Relaxed point defects in Ag2SiTe2Se (Cmc21)

Each is one defect in a periodic cell, named by the atoms that it adds and removes. Nearby atoms may have rearranged, and its site needn't be the most stable one. Unless it was free, the lattice is the bulk crystal's, which may come from another functional.

One Se vacancy (Ag16Se7Si8Te16, charge -2), loosely relaxed in r2SCAN:
47
Lattice="0 -7.5084 6.9084 0 -7.5084 -6.9084 13.1502 0 0" pbc="T T T"
Se 6.579 -6.46 -4.515
Te 2.12 -6.146 -4.387
Te 11.149 -6.102 -4.418
Se 0.065 -10.026 -4.209
Te 4.528 -9.856 -4.166
Te 8.66 -9.824 -4.184
Ag 8.721 -5.035 -3.556
Si 6.585 -8.644 -3.523
Si 0.065 -5.061 -3.415
Ag 4.495 -5.011 -3.429
Ag 11.063 -8.598 -3.334
Ag 2.16 -8.614 -3.191
Se 0.183 -12.317 -1.061
Se 6.615 -8.606 -1.053
Ag 0.101 -4.898 -1.012
Te 4.568 -12.694 -0.843
Te 8.699 -5.206 -0.755
Te 8.667 -12.748 -0.71
Te 4.477 -5.364 -0.673
Te 2.008 -1.657 -0.693
Te 11.221 -1.57 -0.693
Te 11.134 -9.097 -0.64
Te 2.074 -8.665 -0.46
Ag 11.28 -13.863 -0.251
Ag 2.145 -13.97 -0.205
Si 6.582 -13.934 -0.072
Si 6.619 -6.42 -0.106
Ag 4.533 -2.623 -0.056
Ag 8.679 -2.476 -0.058
Si 0.168 -10.17 -0.003
Ag 4.495 -10.036 0.026
Ag 8.548 -10.087 0.105
Ag 11.043 -6.484 0.161
Si 0.008 -2.925 0.312
Se 0.152 -10.392 2.377
Se 6.64 -6.481 2.374
Te 1.966 -6.003 2.383
Te 4.513 -9.787 2.815
Te 8.765 -9.768 2.841
Te 11.188 -6.008 2.854
Ag 4.44 -5.114 3.256
Si 6.627 -8.641 3.394
Ag 8.607 -4.995 3.446
Si 0.125 -4.739 3.446
Ag 11.521 -8.75 3.466
Ag 1.845 -8.532 3.527
Se 6.578 -8.592 5.873

One Se vacancy (Ag16Se7Si8Te16, charge -1, atomic moments summing to 0.6 μB), relaxed in r2SCAN:
47
Lattice="0 -7.5084 6.9084 0 -7.5084 -6.9084 13.1502 0 0" pbc="T T T"
Se 6.574 -6.46 -4.51
Se 0.101 -10.08 -4.299
Te 2.12 -6.11 -4.295
Te 11.152 -6.1 -4.347
Te 8.662 -9.82 -4.181
Te 4.534 -9.866 -4.149
Ag 8.692 -5.025 -3.552
Si 6.587 -8.64 -3.513
Si 0.057 -4.957 -3.464
Ag 11.125 -8.668 -3.416
Ag 4.551 -4.997 -3.381
Ag 2.143 -8.648 -3.233
Se 0.179 -12.335 -1.063
Se 6.613 -8.606 -1.05
Ag 0.093 -4.987 -0.993
Te 4.568 -12.674 -0.796
Te 8.686 -5.217 -0.757
Te 8.667 -12.755 -0.717
Te 11.122 -9.136 -0.714
Te 4.454 -5.384 -0.653
Te 2.053 -1.606 -0.684
Te 11.2 -1.554 -0.669
Te 2.057 -8.673 -0.499
Ag 11.25 -13.84 -0.205
Ag 2.163 -13.92 -0.137
Si 6.585 -13.945 -0.057
Si 6.606 -6.428 -0.09
Si 0.154 -10.171 -0.034
Ag 4.498 -9.999 0.027
Ag 4.565 -2.66 -0.026
Ag 8.646 -2.502 -0.047
Ag 8.541 -10.092 0.095
Ag 10.983 -6.567 0.163
Si 0.041 -2.878 0.192
Se 0.132 -10.319 2.377
Se 6.633 -6.479 2.384
Te 1.995 -6.003 2.361
Te 4.521 -9.798 2.81
Te 8.759 -9.771 2.827
Te 11.183 -5.988 2.816
Ag 4.452 -5.123 3.306
Si 6.627 -8.637 3.398
Ag 8.602 -4.99 3.438
Si 0.139 -4.774 3.421
Ag 11.448 -8.699 3.496
Ag 1.924 -8.511 3.531
Se 6.568 -8.596 5.872

One Ag vacancy (Ag15Se8Si8Te16, charge -1), relaxed in r2SCAN:
47
Lattice="0 -7.5084 6.9084 0 -7.5084 -6.9084 13.1502 0 0" pbc="T T T"
Se 6.594 -6.45 -4.52
Te 2.007 -6.006 -4.498
Te 4.517 -9.826 -4.171
Te 8.652 -9.792 -4.185
Te 11.099 -6.025 -4.187
Si 0.055 -4.852 -3.564
Ag 11.204 -8.712 -3.502
Ag 2.013 -8.569 -3.499
Si 6.575 -8.606 -3.535
Ag 4.469 -5.045 -3.55
Ag 8.577 -4.963 -3.455
Se 0.167 -12.344 -1.053
Se 6.544 -8.585 -1.066
Se 0.004 -4.826 -1.09
Te 4.499 -5.219 -0.773
Te 8.685 -12.748 -0.715
Te 2.075 -8.954 -0.748
Te 11.084 -8.995 -0.747
Te 8.647 -5.242 -0.7
Te 11.114 -1.483 -0.713
Te 4.416 -12.877 -0.627
Te 2.026 -1.27 -0.583
Si 6.58 -13.907 -0.093
Si 0.016 -10.193 -0.107
Si 6.553 -6.419 -0.075
Si 0.069 -2.665 -0.087
Ag 11.287 -13.788 -0.045
Ag 4.567 -10.16 -0.038
Ag 8.537 -10.061 -0.024
Ag 1.977 -6.291 -0.007
Ag 11.195 -6.323 0.001
Ag 4.492 -2.526 -0.05
Ag 8.573 -2.544 -0.04
Se 0.034 -10.182 2.365
Se 6.537 -6.439 2.391
Se 0.049 -2.695 2.388
Te 4.492 -9.814 2.741
Te 8.641 -9.782 2.729
Te 2.054 -6.042 2.74
Te 11.093 -6.03 2.752
Ag 11.203 -8.722 3.445
Si 6.557 -8.607 3.386
Ag 8.545 -4.966 3.438
Si 0.007 -4.818 3.444
Ag 1.984 -8.701 3.573
Ag 4.564 -4.969 3.566
Se 6.571 -8.582 5.842

One Si vacancy (Ag16Se8Si7Te16, charge -4), relaxed in r2SCAN:
47
Lattice="0 -7.5084 6.9084 0 -7.5084 -6.9084 13.1502 0 0" pbc="T T T"
Se 6.621 -6.501 -4.536
Se 0.013 -10.088 -4.405
Te 8.624 -9.865 -4.25
Te 4.507 -9.866 -4.212
Te 1.81 -5.777 -4.106
Te 11.392 -5.869 -4.049
Ag 4.418 -5.248 -3.69
Ag 8.82 -5.148 -3.709
Si 6.571 -8.671 -3.557
Ag 11.015 -8.491 -3.629
Ag 2.155 -8.399 -3.646
Se 6.557 -8.598 -1.095
Se 13.131 -12.206 -1.027
Se 6.554 -1.126 -1.001
Te 2.062 -8.872 -0.862
Te 4.461 -5.3 -0.865
Te 8.697 -5.301 -0.891
Se 13.137 -4.768 -0.913
Te 11.059 -8.877 -0.849
Te 1.972 -1.456 -0.762
Te 11.145 -1.469 -0.77
Te 4.483 -12.778 -0.689
Te 8.656 -12.762 -0.663
Si 6.584 -6.359 -0.168
Si 6.567 -13.967 -0.075
Ag 4.441 -2.622 -0.104
Ag 8.661 -2.63 -0.132
Ag 4.482 -10.034 0.034
Ag 8.629 -10.02 0.015
Si 13.137 -9.991 -0.024
Ag 1.861 -6.273 0.113
Ag 11.271 -6.271 0.13
Si 13.136 -2.778 0.081
Ag 1.92 -13.894 0.198
Ag 11.193 -13.92 0.242
Se 13.136 -10.221 2.201
Se 6.601 -6.485 2.313
Te 4.476 -9.922 2.826
Te 8.636 -9.831 2.791
Te 2.06 -6.016 2.851
Te 11.086 -6.009 2.866
Ag 1.845 -8.785 3.343
Ag 11.306 -8.764 3.349
Si 6.537 -8.638 3.391
Ag 4.677 -5.018 3.468
Ag 8.491 -4.987 3.502
Si 0.003 -4.742 3.501

One Si vacancy (Ag16Se8Si7Te16, charge -2), relaxed in r2SCAN:
47
Lattice="0 -7.5084 6.9084 0 -7.5084 -6.9084 13.1502 0 0" pbc="T T T"
Se 13.145 -10.167 -4.458
Se 6.592 -6.429 -4.477
Te 4.505 -9.823 -4.22
Te 8.623 -9.833 -4.241
Te 1.482 -6.008 -4.209
Te 11.665 -6.046 -4.176
Ag 2.041 -8.573 -3.598
Si 6.569 -8.615 -3.562
Ag 11.08 -8.619 -3.609
Ag 4.25 -5.07 -3.529
Ag 8.934 -5.085 -3.512
Se 13.141 -12.191 -1.078
Se 6.57 -8.613 -1.094
Se 0.007 -4.774 -1.004
Te 11.058 -8.865 -0.841
Te 2.072 -8.849 -0.838
Te 4.459 -5.269 -0.757
Te 1.992 -1.47 -0.755
Te 11.137 -1.491 -0.776
Te 8.675 -12.75 -0.65
Te 8.708 -5.282 -0.732
Te 4.493 -12.733 -0.616
Si 6.578 -6.423 -0.151
Si 13.143 -9.982 -0.054
Ag 4.496 -2.56 -0.095
Ag 8.623 -2.569 -0.118
Si 6.585 -13.939 -0.024
Ag 1.908 -13.837 0.037
Ag 4.492 -9.991 0.013
Ag 8.638 -10.025 0.016
Si 13.142 -2.797 0.027
Ag 11.238 -13.869 0.068
Ag 1.815 -6.261 0.122
Ag 11.367 -6.28 0.125
Se 0.002 -10.291 2.164
Se 6.563 -6.501 2.36
Te 4.413 -9.802 2.782
Te 8.701 -9.82 2.779
Te 11.087 -6.052 2.843
Te 2.07 -6.036 2.839
Ag 11.425 -8.766 3.371
Ag 1.702 -8.747 3.392
Si 6.56 -8.685 3.357
Ag 4.626 -4.966 3.53
Ag 8.517 -4.99 3.485
Si 0.001 -4.793 3.457
Se 6.559 -8.583 5.852

One Si vacancy (Ag16Se8Si7Te16, charge -3, atomic moments summing to 0.6 μB), relaxed in r2SCAN:
47
Lattice="0 -7.5084 6.9084 0 -7.5084 -6.9084 13.1502 0 0" pbc="T T T"
Se 6.591 -6.446 -4.497
Se 13.145 -10.148 -4.446
Te 4.501 -9.834 -4.218
Te 8.615 -9.846 -4.237
Te 1.749 -5.938 -4.183
Te 11.428 -5.978 -4.132
Si 6.564 -8.63 -3.559
Ag 11.059 -8.587 -3.601
Ag 2.056 -8.542 -3.584
Ag 4.325 -5.112 -3.591
Ag 8.865 -5.103 -3.585
Se 13.134 -12.201 -1.064
Se 6.569 -8.599 -1.086
Se 13.148 -4.771 -0.996
Te 2.071 -8.868 -0.825
Te 11.067 -8.879 -0.831
Te 4.464 -5.28 -0.787
Te 8.696 -5.282 -0.777
Te 1.986 -1.465 -0.762
Te 11.146 -1.478 -0.781
Te 4.491 -12.744 -0.66
Te 8.667 -12.75 -0.661
Si 6.58 -6.391 -0.142
Ag 4.481 -2.579 -0.099
Ag 8.643 -2.579 -0.117
Si 6.577 -13.937 -0.043
Ag 4.502 -10.01 0.029
Ag 8.633 -10.023 0.023
Si 13.145 -10.002 -0.026
Si 13.14 -2.793 0.035
Ag 11.233 -13.877 0.117
Ag 1.897 -13.848 0.065
Ag 1.822 -6.264 0.11
Ag 11.335 -6.274 0.117
Se 0.005 -10.32 2.191
Se 6.574 -6.482 2.354
Te 4.449 -9.827 2.807
Te 8.675 -9.818 2.794
Te 2.066 -6.034 2.835
Te 11.086 -6.046 2.846
Ag 1.734 -8.765 3.367
Ag 11.409 -8.777 3.354
Si 6.561 -8.653 3.369
Ag 4.644 -4.978 3.497
Ag 8.508 -4.987 3.492
Si 0 -4.782 3.466
Se 6.56 -8.59 5.87

One Si vacancy (Ag16Se8Si7Te16, charge -1, atomic moments summing to 0.7 μB), loosely relaxed in r2SCAN:
47
Lattice="0 -7.5084 6.9084 0 -7.5084 -6.9084 13.1502 0 0" pbc="T T T"
Se 6.591 -6.498 -4.539
Te 4.527 -9.838 -4.27
Te 8.622 -9.836 -4.265
Te 1.382 -6.234 -4.282
Te 11.797 -6.224 -4.269
Ag 2.057 -8.757 -3.531
Ag 11.088 -8.737 -3.528
Si 6.573 -8.65 -3.541
Ag 5.095 -4.677 -3.251
Ag 8.056 -4.652 -3.22
Se 13.139 -12.22 -1.097
Se 6.57 -8.6 -1.072
Se 13.138 -4.739 -1.113
Te 2.079 -8.874 -0.792
Te 11.066 -8.885 -0.791
Te 11.121 -1.493 -0.759
Te 4.493 -12.692 -0.681
Te 8.658 -12.702 -0.685
Te 4.413 -5.321 -0.701
Te 8.722 -5.312 -0.67
Te 1.995 -1.481 -0.743
Ag 4.518 -2.575 -0.153
Si 6.574 -13.906 -0.085
Si 6.566 -6.417 -0.102
Ag 8.585 -2.567 -0.148
Ag 1.979 -13.821 -0.038
Ag 11.155 -13.844 -0.015
Si 0 -10.032 -0.045
Ag 4.518 -10.002 0.014
Ag 8.62 -10.012 0.012
Si 13.133 -2.805 0.018
Ag 1.647 -6.303 0.102
Ag 11.479 -6.305 0.113
Se 0.022 -10.441 2.17
Se 6.568 -6.424 2.368
Se 13.142 -2.721 2.44
Te 4.422 -9.704 2.764
Te 8.716 -9.688 2.757
Te 2.055 -6.088 2.8
Te 11.099 -6.113 2.818
Si 6.566 -8.583 3.335
Ag 1.55 -8.751 3.43
Ag 11.644 -8.766 3.427
Si 13.149 -4.842 3.439
Ag 4.572 -4.96 3.469
Ag 8.585 -4.971 3.455
Se 6.551 -8.547 5.81

One interstitial Se atom (Ag16Se9Si8Te16, charge -2), loosely relaxed in r2SCAN:
49
Lattice="0 -7.5084 6.9084 0 -7.5084 -6.9084 13.1502 0 0" pbc="T T T"
Se 5.221 -8.3 -5.84
Te 8.471 -9.686 -4.31
Se 6.849 -6.06 -4.3
Te 2.158 -5.997 -4.208
Te 11.141 -6.046 -4.199
Si 6.373 -8.33 -3.854
Ag 11.007 -8.747 -3.6
Ag 1.858 -8.641 -3.483
Si 0.059 -4.869 -3.537
Ag 4.689 -4.783 -3.452
Te 4.384 -9.891 -3.235
Ag 8.827 -4.756 -3.234
Se 6.76 -8.408 -1.118
Se 13.089 -4.849 -1.072
Se 0.07 -12.342 -1.046
Te 4.555 -12.72 -0.85
Te 11.033 -9.065 -0.838
Te 8.574 -12.838 -0.739
Te 1.962 -8.939 -0.663
Te 4.53 -5.277 -0.734
Te 11.104 -1.413 -0.732
Te 2.166 -1.656 -0.586
Te 8.748 -5.078 -0.542
Ag 4.693 -9.992 -0.283
Ag 8.479 -10.175 -0.209
Ag 8.438 -2.337 -0.175
Ag 2.146 -13.908 -0.093
Ag 11.131 -13.699 -0.064
Si 13.094 -10.176 -0.055
Si 6.685 -6.392 -0.082
Si 13.128 -2.678 -0.094
Si 6.465 -14.096 0.044
Ag 11.167 -6.455 0.019
Ag 1.929 -6.265 0.018
Ag 4.256 -3.303 1.051
Se 6.702 -6.437 2.294
Se 0.075 -10.203 2.411
Te 4.62 -9.75 2.449
Se 13.091 -2.712 2.377
Te 8.835 -9.784 2.475
Te 1.982 -6.176 2.781
Te 11.043 -6.008 2.765
Si 6.755 -8.631 3.132
Ag 4.58 -5.148 3.248
Ag 11.252 -8.689 3.428
Si 13.129 -4.858 3.407
Ag 8.535 -4.789 3.473
Ag 2.184 -8.881 3.579
Se 6.605 -8.544 5.373

One interstitial Se atom (Ag16Se9Si8Te16, charge -1, atomic moments summing to 0.7 μB), loosely relaxed in r2SCAN:
49
Lattice="0 -7.5084 6.9084 0 -7.5084 -6.9084 13.1502 0 0" pbc="T T T"
Se 5.111 -8.265 -5.791
Te 8.485 -9.677 -4.333
Se 6.874 -6.055 -4.348
Te 11.154 -6.06 -4.198
Te 2.175 -6.017 -4.198
Si 6.402 -8.326 -3.86
Ag 11.036 -8.753 -3.585
Si 0.067 -4.879 -3.539
Ag 4.707 -4.787 -3.479
Ag 1.802 -8.637 -3.406
Ag 8.846 -4.753 -3.258
Te 4.395 -9.906 -3.236
Se 0.06 -12.347 -1.051
Se 6.74 -8.406 -1.126
Se 13.081 -4.854 -1.081
Te 4.51 -12.754 -0.837
Te 11.052 -9.053 -0.829
Te 4.524 -5.28 -0.756
Te 11.117 -1.405 -0.754
Te 8.571 -12.81 -0.733
Te 1.981 -8.931 -0.623
Te 8.739 -5.107 -0.573
Te 2.162 -1.671 -0.614
Ag 4.722 -10.014 -0.313
Ag 8.496 -10.139 -0.217
Ag 8.495 -2.367 -0.191
Ag 2.053 -13.945 -0.059
Ag 11.128 -13.707 -0.056
Si 13.105 -10.192 -0.051
Si 6.67 -6.382 -0.07
Si 13.122 -2.685 -0.1
Si 6.481 -14.085 0.044
Ag 11.168 -6.443 0.033
Ag 1.921 -6.242 0.016
Ag 4.259 -3.293 1.018
Se 6.705 -6.416 2.313
Se 0.075 -10.219 2.405
Te 4.637 -9.74 2.445
Se 13.102 -2.719 2.367
Te 8.821 -9.775 2.483
Te 1.987 -6.178 2.776
Te 11.039 -6.006 2.77
Si 6.761 -8.607 3.166
Ag 4.577 -5.129 3.25
Ag 11.249 -8.69 3.408
Si 13.129 -4.861 3.401
Ag 8.544 -4.768 3.478
Ag 2.175 -8.887 3.554
Se 6.61 -8.554 5.432

One interstitial Te atom (Ag16Se8Si8Te17, charge -2), loosely relaxed in r2SCAN:
49
Lattice="0 -7.5084 6.9084 0 -7.5084 -6.9084 13.1502 0 0" pbc="T T T"
Te 5.206 -8.398 -5.979
Te 8.458 -9.759 -4.246
Te 11.13 -6.075 -4.179
Te 2.101 -6.022 -4.216
Se 6.819 -6.034 -4.134
Si 6.349 -8.408 -3.754
Ag 10.958 -8.783 -3.59
Si 0.025 -4.872 -3.517
Ag 4.556 -4.773 -3.536
Ag 1.769 -8.644 -3.425
Te 4.255 -9.983 -3.258
Ag 8.899 -4.697 -3.229
Se 6.64 -8.401 -1.138
Se 0.071 -12.278 -1.008
Se 13.038 -4.804 -1.044
Te 11.061 -8.959 -0.821
Te 4.475 -5.281 -0.807
Te 8.613 -12.727 -0.682
Te 4.618 -12.585 -0.689
Te 11.025 -1.383 -0.69
Te 1.913 -8.772 -0.615
Te 2.087 -1.619 -0.553
Te 8.709 -5.058 -0.548
Ag 8.5 -10.031 -0.334
Ag 4.545 -9.843 -0.247
Ag 2.195 -13.837 -0.123
Si 6.628 -6.347 -0.108
Si 13.051 -2.637 -0.07
Ag 8.373 -2.331 -0.142
Ag 11.137 -13.661 -0.049
Si 13.094 -10.109 -0.025
Ag 11.141 -6.363 0.108
Ag 1.904 -6.091 0.13
Si 6.556 -13.82 0.355
Ag 4.138 -3.473 1.128
Se 6.664 -6.491 2.246
Se 0.026 -10.203 2.439
Te 8.828 -9.808 2.378
Se 13.052 -2.724 2.402
Te 4.554 -9.712 2.484
Te 10.996 -6.015 2.848
Te 1.963 -6.176 2.882
Si 6.751 -8.705 3.118
Ag 4.632 -5.276 3.408
Ag 11.173 -8.724 3.465
Ag 8.407 -4.877 3.519
Si 13.09 -4.855 3.456
Ag 2.118 -8.909 3.617
Se 6.802 -8.373 5.284

One interstitial Te atom (Ag16Se8Si8Te17, charge -1, atomic moments summing to 0.7 μB), relaxed in r2SCAN:
49
Lattice="0 -7.5084 6.9084 0 -7.5084 -6.9084 13.1502 0 0" pbc="T T T"
Si 6.328 -8.567 -4.366
Se 6.478 -6.217 -4.305
Te 1.973 -5.958 -4.148
Te 11.019 -5.965 -4.117
Te 8.634 -9.465 -3.783
Ag 4.405 -4.737 -3.461
Te 4.289 -9.633 -3.43
Ag 11.526 -8.538 -3.378
Si 13.073 -4.78 -3.425
Ag 8.576 -4.61 -3.446
Ag 1.606 -8.485 -3.131
Ag 8.292 -10.131 -0.997
Se 6.295 -8.394 -0.967
Se 13.096 -4.825 -0.962
Se 13.132 -12.311 -0.945
Te 8.587 -5.196 -0.769
Te 8.594 -12.871 -0.72
Te 4.524 -12.583 -0.689
Te 11.1 -8.949 -0.712
Te 4.42 -5.178 -0.718
Te 11.113 -1.509 -0.693
Te 2.059 -8.967 -0.454
Te 2.14 -1.526 -0.472
Ag 2.094 -13.779 -0.025
Ag 11.151 -13.838 0.044
Si 6.498 -6.385 -0.026
Si 0.009 -2.663 0.034
Te 6.168 -1.324 0.03
Si 13.112 -10.132 0.058
Ag 11.048 -6.272 0.114
Ag 1.961 -6.246 0.127
Si 6.483 -13.799 0.246
Ag 4.645 -9.998 0.335
Ag 8.883 -2.816 0.503
Ag 3.915 -3.239 1.049
Te 8.499 -9.974 1.776
Se 6.586 -6.323 2.325
Se 12.991 -10.133 2.529
Se 0.038 -2.769 2.474
Te 1.973 -6.113 2.9
Te 10.972 -6.077 2.885
Te 4.514 -9.547 3.043
Si 6.812 -8.594 2.989
Ag 10.608 -8.911 3.355
Ag 4.523 -4.932 3.377
Ag 8.498 -4.743 3.386
Si 13.055 -4.898 3.519
Ag 1.803 -8.766 3.712
Se 8.146 -8.53 4.744

One interstitial Ag atom (Ag17Se8Si8Te16, charge +1), loosely relaxed in r2SCAN:
49
Lattice="0 -7.5084 6.9084 0 -7.5084 -6.9084 13.1502 0 0" pbc="T T T"
Se 6.588 -6.552 -4.548
Te 4.479 -9.839 -4.175
Te 8.66 -9.829 -4.195
Te 2.082 -6.04 -4.17
Te 11.071 -6.048 -4.154
Ag 1.973 -8.711 -3.48
Si 6.57 -8.715 -3.501
Ag 11.176 -8.725 -3.495
Si 0.002 -4.869 -3.52
Ag 4.661 -4.946 -3.546
Ag 8.509 -4.928 -3.525
Se 13.141 -12.342 -1.09
Se 6.57 -8.599 -1.054
Se 13.142 -4.818 -1.068
Te 11.122 -8.958 -0.752
Te 4.508 -5.246 -0.784
Te 8.651 -5.242 -0.761
Te 4.499 -12.755 -0.71
Te 8.649 -12.741 -0.679
Te 2.039 -8.952 -0.737
Te 2.078 -1.464 -0.698
Te 11.077 -1.478 -0.718
Si 6.572 -13.972 -0.065
Si 0.004 -10.2 -0.083
Si 6.577 -6.415 -0.099
Si 0.002 -2.669 -0.069
Ag 1.936 -13.808 0
Ag 11.21 -13.829 0.018
Ag 4.498 -10.03 -0.014
Ag 8.655 -10.002 -0.024
Ag 1.984 -6.274 -0.044
Ag 11.167 -6.288 -0.006
Ag 4.589 -2.594 -0.016
Ag 8.553 -2.579 -0.035
Ag 6.595 -11.265 1.406
Se 0.021 -10.243 2.357
Se 6.583 -6.412 2.384
Se 0.006 -2.696 2.376
Te 2.072 -6.033 2.702
Te 11.069 -6.04 2.74
Te 4.454 -9.724 2.795
Te 8.705 -9.703 2.787
Si 6.576 -8.543 3.408
Ag 4.584 -4.98 3.449
Si 0 -4.847 3.366
Ag 11.384 -8.659 3.491
Ag 1.803 -8.646 3.508
Ag 8.564 -4.958 3.482
Se 6.566 -8.601 5.838

One interstitial Si atom (Ag16Se8Si9Te16, charge +2), loosely relaxed in r2SCAN:
49
Lattice="0 -7.5084 6.9084 0 -7.5084 -6.9084 13.1502 0 0" pbc="T T T"
Se 6.589 -6.388 -4.53
Te 2.056 -6.054 -4.24
Te 11.078 -6.02 -4.213
Te 4.496 -9.756 -4.118
Te 8.644 -9.764 -4.121
Si 0.003 -4.828 -3.567
Ag 4.548 -4.999 -3.485
Ag 8.585 -4.956 -3.465
Ag 1.704 -8.62 -3.372
Ag 11.494 -8.589 -3.388
Si 6.574 -8.467 -3.437
Se 13.147 -12.293 -1.096
Se 6.56 -8.436 -1.058
Se 0.001 -4.794 -1.122
Te 4.504 -12.695 -0.733
Te 8.672 -12.692 -0.704
Te 2.103 -8.963 -0.709
Te 11.062 -8.96 -0.729
Te 4.437 -5.168 -0.732
Te 8.729 -5.176 -0.723
Te 2.063 -1.422 -0.734
Te 11.095 -1.431 -0.736
Si 6.584 -13.872 -0.106
Ag 1.965 -13.759 -0.075
Si 0.003 -10.153 -0.086
Ag 8.495 -10.014 -0.055
Si 0.005 -2.662 -0.097
Ag 11.203 -13.777 -0.041
Ag 4.653 -10.034 -0.004
Ag 1.895 -6.301 -0.008
Ag 11.274 -6.304 0.019
Si 6.579 -6.233 -0.003
Ag 4.562 -2.517 0.011
Ag 8.585 -2.519 0.008
Si 6.579 -3.667 1.418
Se 0.015 -2.742 2.335
Se 0.008 -10.183 2.357
Se 6.582 -6.501 2.422
Te 4.484 -9.841 2.74
Te 8.658 -9.82 2.696
Te 2.079 -6.054 2.725
Te 11.074 -6.067 2.749
Ag 1.989 -8.726 3.43
Si 6.574 -8.708 3.388
Ag 11.155 -8.748 3.425
Ag 4.613 -4.975 3.434
Si 0.002 -4.87 3.371
Ag 8.542 -4.988 3.459
Se 6.574 -8.537 5.852

One interstitial Si atom (Ag16Se8Si9Te16, charge +1, atomic moments summing to 0.6 μB), loosely relaxed in r2SCAN:
49
Lattice="0 -7.5084 6.9084 0 -7.5084 -6.9084 13.1502 0 0" pbc="T T T"
Se 6.582 -6.454 -4.52
Te 2.036 -6.107 -4.223
Te 11.087 -6.072 -4.222
Te 8.614 -9.851 -4.097
Te 4.512 -9.827 -4.102
Ag 4.542 -5.02 -3.564
Si 13.146 -4.864 -3.559
Ag 8.585 -4.978 -3.543
Ag 1.796 -8.706 -3.363
Ag 11.402 -8.676 -3.392
Si 6.567 -8.527 -3.397
Se 13.143 -12.282 -1.097
Se 6.552 -8.276 -1.063
Se 0.008 -4.78 -1.109
Te 4.392 -5.164 -0.807
Te 8.766 -5.176 -0.803
Te 11.125 -1.391 -0.759
Te 4.515 -12.653 -0.672
Te 2.129 -8.997 -0.676
Te 11.042 -8.975 -0.706
Te 2.052 -1.379 -0.734
Te 8.644 -12.625 -0.62
Si 6.58 -13.877 -0.068
Ag 1.978 -13.71 -0.079
Ag 11.175 -13.737 -0.072
Si 0.002 -10.138 -0.086
Ag 8.347 -9.909 -0.071
Si 0.013 -2.641 -0.088
Ag 4.812 -9.962 -0.023
Ag 1.899 -6.315 -0.006
Ag 11.273 -6.302 0.015
Ag 4.485 -2.517 -0.038
Ag 8.708 -2.524 -0.043
Si 6.574 -5.931 0.187
Si 6.593 -3.629 1.115
Se 0.008 -2.747 2.346
Se 0.01 -10.219 2.359
Se 6.577 -6.516 2.525
Te 4.507 -9.847 2.725
Te 8.634 -9.829 2.688
Te 2.074 -6.073 2.732
Te 11.071 -6.076 2.749
Ag 2.016 -8.765 3.416
Ag 11.132 -8.784 3.383
Si 6.574 -8.687 3.44
Si 0 -4.885 3.371
Ag 8.55 -5.067 3.539
Ag 4.604 -5.041 3.486
Se 6.593 -8.531 5.878

Se in place of one Ag atom (Ag15Se9Si8Te16, charge +1), loosely relaxed in r2SCAN:
48
Lattice="0 -7.5084 6.9084 0 -7.5084 -6.9084 13.1502 0 0" pbc="T T T"
Se 6.602 -6.469 -4.536
Te 11.075 -6.045 -4.281
Te 8.622 -9.808 -4.204
Te 4.502 -9.87 -4.12
Te 2.134 -6.027 -3.888
Si 13.072 -4.783 -3.595
Ag 1.962 -8.842 -3.491
Ag 11.126 -8.694 -3.53
Si 6.565 -8.629 -3.521
Ag 8.57 -4.951 -3.493
Ag 4.814 -4.865 -3.414
Se 0.127 -12.288 -1.134
Se 6.572 -8.587 -1.061
Se 12.999 -4.8 -1.142
Te 8.651 -12.711 -0.751
Te 11.019 -8.96 -0.794
Te 2.14 -1.727 -0.798
Te 4.551 -12.636 -0.684
Te 2.01 -8.901 -0.733
Te 4.492 -5.251 -0.716
Te 8.604 -5.196 -0.744
Te 11.06 -1.402 -0.737
Si 13.091 -10.156 -0.174
Ag 11.279 -13.715 -0.128
Si 6.566 -6.431 -0.072
Ag 1.866 -6.205 -0.131
Si 13.086 -2.667 -0.108
Si 6.636 -13.937 -0.047
Ag 8.546 -10.057 -0.007
Ag 4.522 -9.897 0.018
Ag 11.08 -6.328 -0.02
Ag 8.52 -2.523 -0.045
Ag 4.769 -2.629 0.08
Se 2.733 -14.203 0.538
Se 13.146 -10.169 2.299
Se 13.094 -2.667 2.335
Se 6.525 -6.426 2.389
Te 1.967 -6.012 2.635
Te 8.643 -9.775 2.727
Te 11.039 -6.027 2.71
Te 4.464 -9.759 2.766
Ag 11.191 -8.698 3.432
Ag 1.907 -8.615 3.448
Si 6.569 -8.585 3.353
Ag 8.522 -4.964 3.405
Si 13.077 -4.794 3.389
Ag 4.432 -5.054 3.457
Se 6.55 -8.545 5.816

Te in place of one Ag atom (Ag15Se8Si8Te17, charge +3), loosely relaxed in r2SCAN:
48
Lattice="0 -7.5084 6.9084 0 -7.5084 -6.9084 13.1502 0 0" pbc="T T T"
Se 6.618 -6.51 -4.522
Te 11.048 -5.998 -4.213
Te 4.535 -9.871 -4.117
Te 8.69 -9.832 -4.142
Te 2.147 -6.024 -4.031
Si 13.076 -4.751 -3.587
Ag 1.998 -8.808 -3.497
Si 6.615 -8.657 -3.487
Ag 8.505 -4.924 -3.458
Ag 11.163 -8.653 -3.445
Ag 4.814 -4.904 -3.439
Se 12.924 -12.136 -1.197
Se 13.125 -4.755 -1.141
Se 6.56 -8.616 -1.046
Te 8.578 -12.718 -0.758
Te 2.033 -8.896 -0.754
Te 4.467 -5.298 -0.752
Te 11.056 -1.403 -0.808
Te 4.581 -12.71 -0.701
Te 10.98 -8.89 -0.715
Te 8.601 -5.2 -0.741
Te 2.256 -1.765 -0.693
Si 13.08 -10.035 -0.13
Si 6.568 -6.456 -0.072
Ag 11.131 -6.23 -0.125
Si 13.076 -2.63 -0.089
Si 6.623 -14.033 -0.016
Ag 11.165 -13.784 -0.021
Ag 8.532 -10.073 0.006
Ag 4.505 -9.981 -0.008
Ag 1.886 -6.256 -0.002
Ag 8.558 -2.546 0.036
Te 1.886 -14.127 0.134
Ag 4.959 -2.756 0.131
Se 0.069 -10.127 2.347
Se 13.105 -2.607 2.325
Se 6.58 -6.443 2.373
Te 11.103 -6.032 2.626
Te 4.489 -9.786 2.743
Te 8.664 -9.789 2.726
Te 2.043 -5.977 2.726
Si 6.588 -8.601 3.339
Si 13.108 -4.756 3.322
Ag 11.197 -8.685 3.369
Ag 8.616 -5.013 3.398
Ag 2.026 -8.598 3.52
Ag 4.558 -5.04 3.47
Se 6.603 -8.603 5.817
